Relaxed structures: PbO2

In PbO2, one Pb atom in 16 was replaced by Ge or Nb. All runs used one cell of 48 atoms, in which the atoms and the lattice relaxed.

Ge substituting for Pb in PbO2 (Pa-3), 1 in 16, relaxed in r2SCAN:
{"group": "R-3", "cell": {"a": 14.984, "c": 9.302}, "sites": [["Ge", "3a", 0, 0, 0], ["O", "6c", 0, 0, 0.3536], ["O", "18f", 0.0038, 0.5039, 0.6614], ["O", "18f", 0.0209, 0.2917, 0.2226], ["O", "18f", 0.021, 0.9001, 0.8946], ["O", "18f", 0.0263, 0.8067, 0.2265], ["O", "18f", 0.0527, 0.2014, 0.456], ["Pb", "9e", 0, 0.5, 0], ["Pb", "18f", 0.0019, 0.2453, 0.9958], ["Pb", "18f", 0.076, 0.9099, 0.6721]]}

Ge substituting for Pb in PbO2 (Pa-3), 1 in 16, relaxed in PBEsol:
{"group": "R-3", "cell": {"a": 15.003, "c": 9.322}, "sites": [["Ge", "3a", 0, 0, 0], ["O", "6c", 0, 0, 0.3546], ["O", "18f", 0.0043, 0.5041, 0.6625], ["O", "18f", 0.019, 0.2879, 0.224], ["O", "18f", 0.0209, 0.8999, 0.8952], ["O", "18f", 0.0254, 0.8061, 0.2281], ["O", "18f", 0.0525, 0.203, 0.4587], ["Pb", "9e", 0, 0.5, 0], ["Pb", "18f", 0.0019, 0.2451, 0.9946], ["Pb", "18f", 0.0743, 0.9078, 0.6727]]}

Ge substituting for Pb in PbO2 (Pa-3), 1 in 16, relaxed in r2SCAN+rVV10:
{"group": "R-3", "cell": {"a": 14.932, "c": 9.272}, "sites": [["Ge", "3a", 0, 0, 0], ["O", "6c", 0, 0, 0.3541], ["O", "18f", 0.0039, 0.5039, 0.6609], ["O", "18f", 0.0207, 0.8998, 0.8946], ["O", "18f", 0.0207, 0.2913, 0.2225], ["O", "18f", 0.0264, 0.8072, 0.2269], ["O", "18f", 0.0522, 0.2021, 0.4571], ["Pb", "9e", 0, 0.5, 0], ["Pb", "18f", 0.0018, 0.2453, 0.9954], ["Pb", "18f", 0.0755, 0.9093, 0.6723]]}

Nb substituting for Pb in PbO2 (Pa-3), 1 in 16, relaxed in r2SCAN:
{"group": "R-3", "cell": {"a": 15.089, "c": 9.351}, "sites": [["Nb", "3a", 0, 0, 0], ["O", "6c", 0, 0, 0.3471], ["O", "18f", 0.0033, 0.5018, 0.6624], ["O", "18f", 0.02, 0.8962, 0.8907], ["O", "18f", 0.025, 0.2985, 0.2221], ["O", "18f", 0.0253, 0.8042, 0.2236], ["O", "18f", 0.0536, 0.1984, 0.4496], ["Pb", "9e", 0, 0.5, 0], ["Pb", "18f", 0.0004, 0.751, 0.0007], ["Pb", "18f", 0.0805, 0.9142, 0.668]]}

Nb substituting for Pb in PbO2 (Pa-3), 1 in 16, relaxed in PBEsol:
{"group": "R-3", "cell": {"a": 15.098, "c": 9.363}, "sites": [["Nb", "3a", 0, 0, 0], ["O", "6c", 0, 0, 0.3477], ["O", "18f", 0.004, 0.5016, 0.6643], ["O", "18f", 0.0194, 0.8964, 0.8912], ["O", "18f", 0.0228, 0.2943, 0.2241], ["O", "18f", 0.0236, 0.8019, 0.2255], ["O", "18f", 0.0536, 0.1996, 0.452], ["Pb", "9e", 0, 0.5, 0], ["Pb", "18f", 0.0011, 0.7512, 0.001], ["Pb", "18f", 0.0788, 0.9122, 0.669]]}

Nb substituting for Pb in PbO2 (Pa-3), 1 in 16, relaxed in r2SCAN+rVV10:
{"group": "R-3", "cell": {"a": 15.039, "c": 9.32}, "sites": [["Nb", "3a", 0, 0, 0], ["O", "6c", 0, 0, 0.3475], ["O", "18f", 0.0034, 0.5017, 0.6619], ["O", "18f", 0.0196, 0.8958, 0.8905], ["O", "18f", 0.0249, 0.2984, 0.2221], ["O", "18f", 0.0254, 0.8045, 0.2237], ["O", "18f", 0.0533, 0.1989, 0.4504], ["Pb", "9e", 0, 0.5, 0], ["Pb", "18f", 0.0006, 0.751, 0.0009], ["Pb", "18f", 0.0802, 0.9137, 0.6682]]}
